Relaxed structures: P-3m1 Ta2C(01-11) on I-42m Cu2CdSiTe4(103)

4 cells of Ta2C(01-11) on 1 of Cu2CdSiTe4(103), with [2-1-10] along [010]; the film is strained by −1.4% and −2.9% in the plane and +1.8% along its normal. The learned potential PET-MAD placed the film on the substrate, for up to three pairs of terminations. DFT then relaxed up to 6 Å on each side of the interface, with the rest of the substrate held and the rest of the film rigid, and the same atoms of each slab alone.

The interface (20 C, 7 Cd, 14 Cu, 7 Si, 40 Ta and 28 Te atoms), relaxed in r2SCAN+rVV10:
116
Lattice="6.1193 0 0 -3.0596 10.9083 0 0 0 48" pbc="T T F"
Te 1.325 1.288 7.176
Te -1.546 8.078 7.973
Si -2.596 10.256 8.297
Te 4.889 4.119 8.804
Cu 3.477 6.166 9.188
Cd 3.125 1.987 9.267
Te 1.569 10.469 9.808
Cu -0.15 8.532 10.087
Te 1.353 6.479 10.452
Si 0.002 4.386 10.974
Te 1.43 2.363 11.541
Cu -0.011 0.261 11.796
Te -1.43 9.24 12.203
Cd 3.06 6.979 12.634
Te 4.714 4.727 13.079
Cu 3.06 2.813 13.461
Te 4.465 0.688 13.708
Si 0 9.554 14.287
Te 1.405 7.512 14.867
Cu 0 5.387 15.114
Te 1.655 3.472 15.496
Cd 0 1.22 15.94
Te -1.405 9.876 16.385
Cu 3.06 7.962 16.767
Te 4.465 5.837 17.014
Si 3.06 3.795 17.594
Te 4.465 1.753 18.173
Cu 0 10.536 18.42
Te 1.655 8.621 18.802
Cd 0 6.369 19.247
Te 1.655 4.117 19.692
Cu 0 2.202 20.073
Te 1.405 0.077 20.32
Si 3.06 8.944 20.9
Te -1.655 6.902 21.48
Cu 3.06 4.777 21.727
Te 4.714 2.862 22.108
Cd 3.06 0.61 22.553
Te 1.655 9.266 22.998
Cu 0 7.351 23.38
Te 1.405 5.227 23.627
Si 0 3.185 24.206
Te 1.388 1.131 24.742
Cu 3.193 9.842 24.938
Te -1.293 8.019 25.465
Cd 3.054 5.905 25.837
Te 4.684 3.585 26.327
Cu 3.113 1.564 26.525
Te 1.5 10.32 26.788
Te 1.109 6.057 27.945
Si 0.018 8.409 27.857
Cd 4.615 1.809 28.752
Te 1.565 1.895 28.8
Te 3.82 7.694 29.039
Cu 0.063 4.098 29.25
Cu 1.485 9.674 29.285
Ta 1.539 6.172 30.905
Ta -0.016 0.73 30.998
Ta 3.012 0.731 31.018
C 0.009 4.699 31.148
C 3.063 4.697 31.119
Ta -1.513 6.134 31.102
C -1.559 10.18 31.203
C 1.494 10.187 31.184
Ta -0.068 8.668 31.383
Ta 1.554 3.232 31.463
Ta 4.566 3.222 31.475
Ta 3.018 8.71 31.47
Ta 0.003 4.96 33.385
Ta 3.038 4.97 33.396
Ta -1.557 10.424 33.405
Ta 1.498 10.42 33.397
C 1.516 3.45 33.597
C 4.575 3.459 33.601
C -0.028 8.911 33.564
C 3.033 8.914 33.605
Ta -0.017 1.941 33.809
Ta 3.032 1.939 33.813
Ta -1.557 7.404 33.809
Ta 1.498 7.397 33.795
Ta 1.506 3.731 35.758
Ta 4.566 3.731 35.758
Ta -0.024 9.185 35.758
Ta 3.036 9.185 35.758
C -0.024 2.221 35.986
C 3.036 2.221 35.986
C -1.553 7.676 35.986
C 1.506 7.676 35.986
Ta 1.506 0.712 36.215
Ta 4.566 0.712 36.215
Ta -0.023 6.166 36.215
Ta 3.036 6.166 36.215
Ta -0.025 2.505 38.179
Ta 3.035 2.505 38.179
Ta -1.555 7.959 38.179
Ta 1.505 7.959 38.179
C 1.506 0.997 38.395
C 4.566 0.997 38.395
C -0.023 6.452 38.395
C 3.036 6.452 38.395
Ta 1.507 4.942 38.558
Ta 4.566 4.942 38.558
Ta -0.023 10.396 38.558
Ta 3.036 10.396 38.558
Ta 1.506 1.181 40.518
Ta 4.565 1.181 40.518
Ta -0.024 6.635 40.518
Ta 3.035 6.635 40.518
Ta -0.023 3.724 40.842
Ta 3.037 3.724 40.842
Ta -1.553 9.178 40.842
Ta 1.507 9.178 40.842
C 1.506 5.163 40.852
C 4.566 5.163 40.852
C -0.024 10.618 40.852
C 3.036 10.618 40.852

The slab of I-42m Cu2CdSiTe4(103) alone (7 Cd, 14 Cu, 7 Si and 28 Te atoms), relaxed in r2SCAN+rVV10:
56
Lattice="6.1193 0 0 -3.0596 10.9083 0 0 0 35.84" pbc="T T F"
Te 1.325 1.288 6.796
Te -1.546 8.078 7.593
Si -2.596 10.256 7.916
Te 4.889 4.119 8.424
Cu 3.477 6.166 8.808
Cd 3.125 1.987 8.887
Te 1.569 10.469 9.428
Cu -0.15 8.532 9.707
Te 1.353 6.479 10.072
Si 0.002 4.386 10.594
Te 1.43 2.363 11.161
Cu -0.011 0.261 11.416
Te -1.43 9.24 11.822
Cd 3.06 6.979 12.254
Te 4.714 4.727 12.699
Cu 3.06 2.813 13.081
Te 4.465 0.688 13.327
Si 0 9.554 13.907
Te 1.405 7.512 14.487
Cu 0 5.387 14.734
Te 1.655 3.472 15.116
Cd 0 1.22 15.56
Te -1.405 9.876 16.005
Cu 3.06 7.962 16.387
Te 4.465 5.837 16.634
Si 3.06 3.795 17.213
Te 4.465 1.753 17.793
Cu 0 10.536 18.04
Te 1.655 8.621 18.422
Cd 0 6.369 18.867
Te 1.655 4.117 19.311
Cu 0 2.202 19.693
Te 1.405 0.077 19.94
Si 3.06 8.944 20.52
Te -1.655 6.902 21.099
Cu 3.06 4.777 21.346
Te 4.714 2.862 21.728
Cd 3.06 0.61 22.173
Te 1.655 9.266 22.618
Cu 0 7.351 23
Te 1.405 5.227 23.247
Si 0 3.185 23.826
Te 1.382 1.124 24.385
Cu 3.01 9.869 24.794
Te -1.356 8 25.042
Cd 3.008 5.754 25.544
Te 4.68 3.489 25.902
Cu 2.654 1.874 26.456
Te 1.278 10.574 26.553
Cu 2.818 8.429 27.052
Si 0.099 8.336 27.151
Cu 0.59 3.918 27.309
Te 1.425 6.283 27.858
Cd 0.618 0.226 28.093
Te 1.939 2.477 28.796
Te -1.525 8.633 29.022

The strained slab of P-3m1 Ta2C(01-11) alone (20 C and 40 Ta atoms), relaxed in r2SCAN+rVV10:
60
Lattice="6.1193 0 0 -3.0596 10.9083 0 0 0 23.04" pbc="T T F"
Ta -0.019 0.725 6.639
Ta 3.041 0.725 6.639
C -0.018 4.699 6.606
C 3.042 4.699 6.606
Ta -1.548 6.179 6.639
Ta 1.511 6.179 6.639
C -1.548 10.153 6.606
C 1.512 10.153 6.606
Ta 1.513 3.24 6.983
Ta 4.573 3.24 6.983
Ta -0.017 8.694 6.983
Ta 3.043 8.694 6.983
Ta -0.019 4.963 8.928
Ta 3.041 4.963 8.928
Ta -1.549 10.417 8.928
Ta 1.511 10.417 8.928
C 1.509 3.455 9.13
C 4.569 3.455 9.13
C -0.021 8.909 9.13
C 3.039 8.909 9.13
Ta -0.024 1.948 9.345
Ta 3.036 1.948 9.345
Ta -1.554 7.402 9.345
Ta 1.506 7.402 9.345
Ta 1.505 3.735 11.293
Ta 4.565 3.735 11.293
Ta -0.025 9.189 11.293
Ta 3.035 9.189 11.293
C -0.024 2.226 11.52
C 3.035 2.226 11.52
C -1.554 7.68 11.52
C 1.505 7.68 11.52
Ta 1.505 0.717 11.749
Ta 4.565 0.717 11.749
Ta -0.024 6.171 11.749
Ta 3.035 6.171 11.749
Ta -0.026 2.51 13.713
Ta 3.034 2.51 13.713
Ta -1.556 7.964 13.713
Ta 1.504 7.964 13.713
C 1.506 1.002 13.929
C 4.565 1.002 13.929
C -0.024 6.456 13.929
C 3.035 6.456 13.929
Ta 1.506 4.947 14.092
Ta 4.566 4.947 14.092
Ta -0.024 10.401 14.092
Ta 3.036 10.401 14.092
Ta 1.505 1.185 16.052
Ta 4.564 1.185 16.052
Ta -0.025 6.639 16.052
Ta 3.035 6.639 16.052
Ta -0.024 3.729 16.376
Ta 3.036 3.729 16.376
C 1.505 5.168 16.386
C 4.565 5.168 16.386
Ta -1.554 9.183 16.376
Ta 1.506 9.183 16.376
C -0.024 10.622 16.386
C 3.035 10.622 16.386

The interface (20 C, 7 Cd, 14 Cu, 7 Si, 40 Ta and 28 Te atoms), relaxed in r2SCAN+rVV10:
116
Lattice="6.1193 0 0 -3.0596 10.9083 0 0 0 48" pbc="T T F"
Te 1.864 9.745 7.238
Te 2.077 5.225 7.648
Cu 3.164 0.31 8.033
Cd 0.611 7.434 8.367
Te 1.204 1.507 8.813
Cu 0.483 4.099 9.111
Si 3.13 10.191 9.367
Te -1.685 8.062 9.93
Cu 2.776 5.985 9.983
Te 4.625 4.168 10.619
Cd 3.063 1.815 10.965
Te 1.655 10.467 11.447
Cu -0.02 8.546 11.812
Te 1.409 6.438 12.111
Si 0 4.405 12.661
Te 1.405 2.363 13.241
Cu 0 0.238 13.488
Te -1.405 9.231 13.87
Cd 3.06 6.979 14.315
Te 4.714 4.727 14.759
Cu 3.06 2.813 15.141
Te 4.465 0.688 15.388
Si 0 9.554 15.968
Te 1.405 7.512 16.548
Cu 0 5.387 16.794
Te 1.655 3.472 17.176
Cd 0 1.22 17.621
Te -1.405 9.876 18.066
Cu 3.06 7.962 18.448
Te 4.465 5.837 18.695
Si 3.06 3.795 19.274
Te 4.465 1.753 19.854
Cu 0 10.536 20.101
Te 1.655 8.621 20.483
Cd 0 6.369 20.927
Te 1.655 4.117 21.372
Cu 0 2.202 21.754
Te 1.405 0.077 22.001
Si 3.06 8.944 22.581
Te -1.655 6.902 23.16
Cu 3.06 4.777 23.407
Te 4.714 2.862 23.789
Cd 2.922 0.725 24.333
Te 1.625 9.402 24.641
Cu 0.063 7.442 24.948
Te 1.216 5.193 25.084
Si -0.021 3.127 25.963
Cu 3.06 10.091 26.634
Cd 3.309 5.887 26.705
Te 1.49 1.245 26.762
Te -1.392 8.185 26.876
Te 4.476 3.627 27.858
Te 1.521 10.396 28.776
Te 1.37 5.643 29.004
Cu 3.157 1.7 29.083
Si -1.557 7.7 29.436
Ta 4.639 3.874 30.864
Ta -0.011 9.378 30.945
C 3.091 2.406 31.014
Ta 1.573 3.868 30.994
Ta 3.076 9.372 30.95
C 0.039 2.422 31.052
C 1.531 7.949 31.226
Ta 3.053 6.445 31.297
Ta -0.003 6.457 31.341
C -1.52 7.949 31.339
Ta 1.536 0.95 31.426
Ta 4.636 0.954 31.369
Ta 0.007 2.679 33.33
Ta 3.093 2.672 33.319
Ta -1.523 8.131 33.4
Ta 1.541 8.136 33.369
C 1.547 1.179 33.545
C 4.604 1.164 33.524
C 0.012 6.618 33.529
C 3.063 6.616 33.513
Ta 1.538 5.115 33.722
Ta 4.594 5.111 33.729
Ta 0.016 10.567 33.745
Ta 3.067 10.567 33.748
Ta 1.538 1.435 35.7
Ta 4.597 1.435 35.7
Ta 0.008 6.89 35.7
Ta 3.067 6.89 35.7
C 1.538 5.381 35.928
C 4.598 5.381 35.928
C 0.008 10.835 35.928
C 3.068 10.835 35.928
Ta 0.008 3.871 36.157
Ta 3.068 3.871 36.157
Ta -1.522 9.325 36.157
Ta 1.538 9.325 36.157
Ta 0.007 0.21 38.121
Ta 3.066 0.21 38.121
Ta -1.523 5.664 38.121
Ta 1.536 5.664 38.121
C 0.008 4.157 38.337
C 3.068 4.157 38.337
C -1.522 9.611 38.337
C 1.538 9.611 38.337
Ta 1.538 2.647 38.5
Ta 4.598 2.647 38.5
Ta 0.008 8.101 38.5
Ta 3.068 8.101 38.5
Ta 0.007 4.34 40.46
Ta 3.067 4.34 40.46
Ta -1.522 9.794 40.46
Ta 1.537 9.794 40.46
Ta 0.009 1.429 40.784
Ta 3.068 1.429 40.784
C 1.538 2.869 40.794
C 4.598 2.869 40.794
Ta -1.521 6.883 40.784
Ta 1.538 6.883 40.784
C 0.008 8.323 40.794
C 3.068 8.323 40.794

The slab of I-42m Cu2CdSiTe4(103) alone (7 Cd, 14 Cu, 7 Si and 28 Te atoms), relaxed in r2SCAN+rVV10:
56
Lattice="6.1193 0 0 -3.0596 10.9083 0 0 0 35.84" pbc="T T F"
Te 1.864 9.745 6.693
Te 2.077 5.225 7.103
Cu 3.164 0.31 7.488
Cd 0.611 7.434 7.823
Te 1.204 1.507 8.268
Cu 0.483 4.099 8.566
Si 3.13 10.191 8.822
Cu 2.776 5.985 9.438
Te -1.685 8.062 9.385
Te 4.625 4.168 10.074
Cd 3.063 1.815 10.42
Te 1.655 10.467 10.902
Cu -0.02 8.546 11.267
Te 1.409 6.438 11.566
Si 0 4.405 12.117
Te 1.405 2.363 12.696
Cu 0 0.238 12.943
Te -1.405 9.231 13.325
Cd 3.06 6.979 13.77
Te 4.714 4.727 14.214
Cu 3.06 2.813 14.596
Te 4.465 0.688 14.843
Si 0 9.554 15.423
Te 1.405 7.512 16.003
Cu 0 5.387 16.25
Te 1.655 3.472 16.631
Cd 0 1.22 17.076
Te -1.405 9.876 17.521
Cu 3.06 7.962 17.903
Te 4.465 5.837 18.149
Si 3.06 3.795 18.729
Te 4.465 1.753 19.309
Cu 0 10.536 19.556
Te 1.655 8.621 19.938
Cd 0 6.369 20.382
Te 1.655 4.117 20.827
Cu 0 2.202 21.209
Te 1.405 0.077 21.456
Si 3.06 8.944 22.036
Te -1.655 6.902 22.615
Cu 3.06 4.777 22.862
Te 4.714 2.862 23.244
Cd 3.049 0.627 23.689
Te 1.626 9.267 24.125
Cu -0.012 7.33 24.519
Te 1.429 5.229 24.781
Si -0.012 3.21 25.358
Te 1.356 1.117 25.892
Cu 2.923 9.969 26.23
Te -1.482 8.034 26.508
Cd 3.118 5.619 27.049
Cu 3.471 1.412 27.158
Te 4.858 3.478 27.528
Si 0.47 8.226 28.025
Te 1.517 10.409 28.339
Te 1.367 6.321 29.176
